Relaxed structures: LaFeSi3

Films of LaFeSi3 with (100) faces were cut to different thicknesses. Each has the bulk's composition, and bare surfaces. Indices refer to the conventional cell of the ordered crystal (I4mm). The in-plane lattice was held at the bulk's, and all atoms relaxed.

LaFeSi3 (I4mm), relaxed in r2SCAN+rVV10:
{"group": "I4mm", "cell": {"a": 4.156, "c": 9.742}, "sites": [["Fe", "2a", 0, 0, 0.6593], ["La", "2a", 0, 0, 0.0007], ["Si", "2a", 0, 0, 0.4287], ["Si", "4b", 0, 0.5, 0.2563]]}

The (100) surface of LaFeSi3 (I4mm), 4.1 Å film, spin-polarized, relaxed in r2SCAN:
10
Lattice="4.1665 0 0 0 9.7663 0 0 0 15.0668" pbc="T T F"
Si 0 7.124 6.426
Fe 2.083 8.357 6.431
Si 2.083 1.006 6.463
La 2.083 4.666 6.52
Si 0 2.274 6.607
Si 2.083 7.157 8.46
La 0 9.549 8.547
Si 2.083 2.24 8.641
Fe 0 3.474 8.636
Si 0 5.889 8.603

The (100) surface of LaFeSi3 (I4mm), 4.1 Å film, spin-polarized, relaxed in PBEsol:
10
Lattice="4.1335 0 0 0 9.6891 0 0 0 15.0668" pbc="T T F"
Si 2.067 0.888 6.472
La 2.067 4.703 6.521
Si 0 7.133 6.472
Fe 2.067 8.245 6.539
Si 0 2.272 6.561
Fe 0 3.401 8.528
Si 2.067 7.117 8.506
La 0 9.547 8.546
Si 2.067 2.289 8.594
Si 0 5.732 8.595

The (100) surface of LaFeSi3 (I4mm), 4.1 Å film, spin-polarized, relaxed in r2SCAN+rVV10:
10
Lattice="4.156 0 0 0 9.7425 0 0 0 15.0668" pbc="T T F"
Si 0 7.106 6.426
Fe 2.078 8.336 6.433
Si 2.078 1 6.46
La 2.078 4.656 6.519
Si 0 2.27 6.603
Si 2.078 7.142 8.464
La 0 9.527 8.548
Si 2.078 2.235 8.64
Fe 0 3.465 8.633
Si 0 5.872 8.606

The (100) surface of LaFeSi3 (I4mm), 6.2 Å film, relaxed in r2SCAN:
15
Lattice="4.1665 0 0 0 9.7663 0 0 0 17.1336" pbc="T T F"
Si 2.083 0.848 6.482
La 2.083 4.803 6.527
Si 0 2.295 6.574
Si 0 7.248 6.566
Fe 2.083 8.244 6.571
Si 2.083 2.337 8.567
Fe 0 3.371 8.567
Si 0 5.63 8.567
Si 2.083 7.272 8.567
La 0 9.676 8.567
Si 0 2.295 10.559
La 2.083 4.803 10.606
Si 0 7.248 10.568
Fe 2.083 8.244 10.562
Si 2.083 0.848 10.652

The (100) surface of LaFeSi3 (I4mm), 6.2 Å film, relaxed in PBEsol:
15
Lattice="4.1335 0 0 0 9.6891 0 0 0 17.1336" pbc="T T F"
Si 2.067 0.825 6.488
Si 0 2.288 6.572
La 2.067 4.761 6.55
Si 0 7.194 6.58
Fe 2.067 8.179 6.57
Si 2.067 2.317 8.567
Fe 0 3.345 8.567
Si 0 5.584 8.567
Si 2.067 7.214 8.567
La 0 9.614 8.567
Si 2.067 0.825 10.646
Si 0 2.288 10.561
La 2.067 4.761 10.584
Si 0 7.194 10.553
Fe 2.067 8.179 10.563

The (100) surface of LaFeSi3 (I4mm), 6.2 Å film, relaxed in r2SCAN+rVV10:
15
Lattice="4.156 0 0 0 9.7425 0 0 0 17.1336" pbc="T T F"
Si 2.078 0.846 6.48
La 2.078 4.787 6.528
Si 0 2.292 6.572
Si 0 7.23 6.567
Fe 2.078 8.225 6.571
Si 2.078 2.33 8.567
Fe 0 3.363 8.567
Si 0 5.616 8.567
Si 2.078 7.254 8.567
La 0 9.655 8.567
Si 0 2.292 10.562
La 2.078 4.787 10.606
Si 0 7.23 10.567
Fe 2.078 8.225 10.563
Si 2.078 0.846 10.654

The (100) surface of LaFeSi3 (I4mm), 8.3 Å film, relaxed in r2SCAN:
20
Lattice="4.1665 0 0 0 9.7663 0 0 0 19.2004" pbc="T T F"
Si 2.083 0.817 6.483
Si 0 2.276 6.535
La 2.083 4.789 6.519
Si 0 7.273 6.585
Fe 2.083 8.234 6.576
Si 0 5.599 8.541
Si 2.083 2.363 8.593
Fe 0 3.348 8.555
Si 2.083 7.29 8.584
La 0 9.748 8.574
Si 0 2.407 10.617
La 2.083 4.864 10.626
Si 0 7.246 10.607
Fe 2.083 8.231 10.646
Si 2.083 0.715 10.659
Si 2.083 2.39 12.615
Fe 0 3.351 12.624
Si 0 5.7 12.717
Si 2.083 7.159 12.665
La 0 9.673 12.681

The (100) surface of LaFeSi3 (I4mm), 8.3 Å film, relaxed in PBEsol:
20
Lattice="4.1335 0 0 0 9.6891 0 0 0 19.2004" pbc="T T F"
Si 2.067 0.796 6.492
Si 0 2.268 6.546
La 2.067 4.753 6.56
Si 0 7.215 6.6
Fe 2.067 8.168 6.579
Si 2.067 2.345 8.604
Fe 0 3.325 8.561
Si 0 5.559 8.565
Si 2.067 7.229 8.587
La 0 9.669 8.573
Si 2.067 0.714 10.635
Si 0 2.385 10.614
La 2.067 4.824 10.628
Si 0 7.189 10.597
Fe 2.067 8.17 10.639
Si 2.067 2.37 12.6
Fe 0 3.324 12.622
La 0 9.598 12.64
Si 0 5.641 12.708
Si 2.067 7.112 12.654

The (100) surface of LaFeSi3 (I4mm), 8.3 Å film, relaxed in r2SCAN+rVV10:
20
Lattice="4.156 0 0 0 9.7425 0 0 0 19.2004" pbc="T T F"
Si 2.078 0.816 6.483
Si 0 2.272 6.537
La 2.078 4.775 6.522
Si 0 7.254 6.585
Fe 2.078 8.216 6.576
Si 0 5.586 8.543
Si 2.078 2.357 8.597
Fe 0 3.341 8.558
Si 2.078 7.271 8.583
La 0 9.723 8.575
Si 0 2.4 10.617
La 2.078 4.851 10.625
Si 0 7.228 10.603
Fe 2.078 8.212 10.643
Si 2.078 0.715 10.657
Si 2.078 2.383 12.615
Fe 0 3.344 12.624
Si 0 5.687 12.718
Si 2.078 7.144 12.664
La 0 9.646 12.678
